Relaxed structures from a DFT study of gaseous AlMe2Et; name: ethyldimethylaluminium

They can include metastable forms and fragments. An ion may have rearranged or come apart. Learned potentials proposed many of the starting structures.

The neutral form of AlMe2Et (1 Al, 4 C and 11 H atoms, singlet), relaxed in ωB97X-D3(BJ):
16
pbc="F F F"
Al -0.577 -0.238 0.146
C -1.793 -1.646 0.75
H -2.391 -2.023 -0.1
H -2.52 -1.265 1.489
H -1.278 -2.513 1.196
C -1.276 1.506 -0.403
H -1.032 2.268 0.36
H -0.811 1.856 -1.341
H -2.37 1.519 -0.537
C 2.2 0.606 -0.459
C 1.358 -0.553 0.094
H 1.925 0.847 -1.499
H 2.05 1.531 0.124
H 3.282 0.391 -0.451
H 1.688 -0.81 1.12
H 1.546 -1.476 -0.487

The cation of AlMe2Et (1 Al, 4 C and 11 H atoms, charge +1, doublet), relaxed in ωB97X-D3(BJ):
16
pbc="F F F"
Al -0.9 -0.142 0.182
C -1.694 -1.798 0.725
H -1.666 -2.532 -0.098
H -2.75 -1.641 1.001
H -1.172 -2.243 1.587
C -1.146 1.69 -0.328
H -0.621 2.371 0.363
H -0.763 1.88 -1.344
H -2.22 1.938 -0.308
C 2.086 0.567 -0.549
C 1.315 -0.513 0.113
H 1.843 0.678 -1.616
H 2.004 1.534 -0.033
H 3.158 0.275 -0.503
H 1.34 -0.587 1.214
H 1.186 -1.477 -0.406

The anion of AlMe2Et (1 Al, 4 C and 11 H atoms, charge -1, doublet), relaxed in ωB97X-D3(BJ):
16
pbc="F F F"
Al 0.103 0.135 1.131
C 1.932 -0.619 0.744
H 1.928 -1.14 -0.236
H 2.252 -1.355 1.504
H 2.711 0.165 0.697
C -1.271 -1.34 1.125
H -2.296 -0.963 1.294
H -1.069 -2.105 1.897
H -1.267 -1.858 0.143
C -0.407 0.934 -1.67
C -0.373 1.529 -0.252
H -0.667 1.666 -2.463
H -1.143 0.113 -1.741
H 0.571 0.5 -1.945
H -1.357 1.977 -0.013
H 0.354 2.363 -0.215
